Tetragonal YZrSn from first principles

This crystal was derived from YScSn (I4/mmm; itself a constructed crystal) by replacing Sc by Zr.

Method
The geometry is from r2SCAN (our DFT code, 500 eV cutoff) under symmetry constraints. Values from the hybrid HSE06 (our DFT code) follow a separate relaxation.

Computing times, on virtual CPUs of a shared AMD EPYC server
Method | k-points | One run
r2SCAN (our DFT code) | 8×8×8 | 36 s on 1 CPU
mBEEF (VASP) | 8×8×8 | not given
LAK (VASP) | 8×8×8 | not given
HSE06 (our DFT code) | 7×7×7 | 40 s on 6 CPUs
HISS (our DFT code) | 7×7×7 | 40 s on 6 CPUs
One run is the wall time to compute the 6-atom cell from scratch, at fixed geometry with those k-points, plus any analysis of its bands, orbitals and charges, which differs between methods.

The plasma energy is the unscreened one, from the bands' slopes on the Fermi surface, which was sampled on a fine grid of its own, and not on the k-mesh. It is not the plasmon's energy, which is shifted by transitions between bands. Among metals that have been measured, Drude fits to optical data mostly come within 10% of such values for simple and noble metals. They are up to about 40% lower for transition metals and their compounds, and lower still for strongly correlated ones. The mean over directions is a root mean square. The resistivity is only the part that phonons cause in a perfect, ordered crystal, by the Boltzmann equation with harmonic phonons and no thermal expansion. In tests, half of 74 compounds measured 1.1 to 2 times r2SCAN's value, or 1.2 to 2.1 times PBEsol's, in part from their defects. A quarter measured more, carbides often several times as much, and a few about a third less than was computed. With a mean free path under about 3 nm a real metal's resistivity begins to saturate. That is left out, and may be why PBEsol puts titanium's and vanadium's about 25% high. Vanadium's is 60% high in r2SCAN, which makes its coupling too strong. The mean over directions is the inverse of the mean conductivity, and is near a polycrystal's value. HSE06 tends to make a metal's bands too wide and its moments too large, so a GGA is often nearer to measurement.

Structure
The crystal is tetragonal (I4/mmm). Its primitive cell in extended XYZ format, in Å:
6
Lattice="0 -4.3321 0 -4.3321 0 0 2.1661 -2.1661 -8.3286" pbc="T T T"
Zr 0 -2.166 0
Zr -2.166 0 0
Y -2.166 -2.166 -5.436
Y 0 -4.332 -2.893
Sn -2.166 -2.166 -2.216
Sn 0 -4.332 -6.113

Stability
At 0 K, r2SCAN finds no imaginary vibration in a supercell of 162 atoms.

Properties
Formation energy (eV/atom): r2SCAN gives −0.686, HSE06 gives −0.672
Volume per atom (Å³): r2SCAN gives 26.05, HSE06 gives 26.08
Resistivity from phonons at 300 K (mean over directions), in μΩ cm: r2SCAN gives 92.3
Drude plasma energy (mean over directions), in eV: r2SCAN gives 3.21

It has no band gap in r2SCAN, and the states at the Fermi level are mainly Zr d and Y d. It has none in HSE06 or HISS either.